Relaxed structures: NaRuF6

In NaRuF6, one Ru atom in 4 was replaced by Fe, Rh or Ir. All runs used one cell of 32 atoms, in which the atoms and the lattice relaxed.

NaRuF6 (R-3), spin-polarized, relaxed in PBEsol (Quantum ESPRESSO) (doubtful):
{"group": "R-3", "cell": {"a": 5.648, "c": 14.52}, "sites": [["F", "18f", 0.0388, 0.431, 0.2409], ["Na", "3a", 0, 0, 0], ["Ru", "3b", 0, 0, 0.5]]}

NaRuF6 (R-3), spin-polarized, relaxed in r2SCAN (VASP) (doubtful: it relaxed to a cell whose proportions differ from the given one's by over 8%):
{"group": "R-3", "cell": {"a": 5.158, "c": 14.69}, "sites": [["F", "18f", 0.0038, 0.2973, 0.5741], ["Na", "3a", 0, 0, 0], ["Ru", "3b", 0, 0, 0.5]]}

Fe substituting for Ru in NaRuF6 (R-3), 1 in 4, spin-polarized, relaxed in PBEsol (Quantum ESPRESSO) (doubtful):
{"group": "R-3", "cell": {"a": 11.149, "c": 14.432}, "sites": [["F", "18f", 0.0168, 0.8066, 0.7606], ["F", "18f", 0.0223, 0.3091, 0.7558], ["F", "18f", 0.0267, 0.8868, 0.4298], ["F", "18f", 0.0413, 0.1861, 0.9071], ["Fe", "3b", 0, 0, 0.5], ["Na", "3a", 0, 0, 0], ["Na", "9e", 0, 0.5, 0], ["Ru", "9d", 0, 0.5, 0.5]]}

Fe substituting for Ru in NaRuF6 (R-3), 1 in 4, spin-polarized, relaxed in r2SCAN (VASP) (doubtful: it relaxed to a cell whose proportions differ from the given one's by over 8%):
{"group": "R-3", "cell": {"a": 10.242, "c": 14.586}, "sites": [["F", "18f", 0.0009, 0.6478, 0.5759], ["F", "18f", 0.0029, 0.8613, 0.4301], ["F", "18f", 0.0163, 0.1846, 0.9072], ["F", "18f", 0.0172, 0.8327, 0.7591], ["Fe", "3b", 0, 0, 0.5], ["Na", "3a", 0, 0, 0], ["Na", "9e", 0, 0.5, 0], ["Ru", "9d", 0, 0.5, 0.5]]}

Rh substituting for Ru in NaRuF6 (R-3), 1 in 4, spin-polarized, relaxed in PBEsol (Quantum ESPRESSO):
{"group": "R-3", "cell": {"a": 11.273, "c": 14.505}, "sites": [["F", "18f", 0.0189, 0.8038, 0.7592], ["F", "18f", 0.0194, 0.304, 0.7588], ["F", "18f", 0.0224, 0.8773, 0.425], ["F", "18f", 0.0483, 0.186, 0.9076], ["Na", "3a", 0, 0, 0], ["Na", "9e", 0, 0.5, 0], ["Rh", "3b", 0, 0, 0.5], ["Ru", "9d", 0, 0.5, 0.5]]}

Rh substituting for Ru in NaRuF6 (R-3), 1 in 4, spin-polarized, relaxed in r2SCAN (VASP) (doubtful: it relaxed to a cell whose proportions differ from the given one's by over 8%):
{"group": "R-3", "cell": {"a": 10.288, "c": 14.687}, "sites": [["F", "18f", 0.0016, 0.1486, 0.5745], ["F", "18f", 0.0016, 0.3528, 0.4258], ["F", "18f", 0.0176, 0.8318, 0.7595], ["F", "18f", 0.0193, 0.1847, 0.9075], ["Na", "3a", 0, 0, 0], ["Na", "9e", 0, 0.5, 0], ["Rh", "3b", 0, 0, 0.5], ["Ru", "9d", 0, 0.5, 0.5]]}
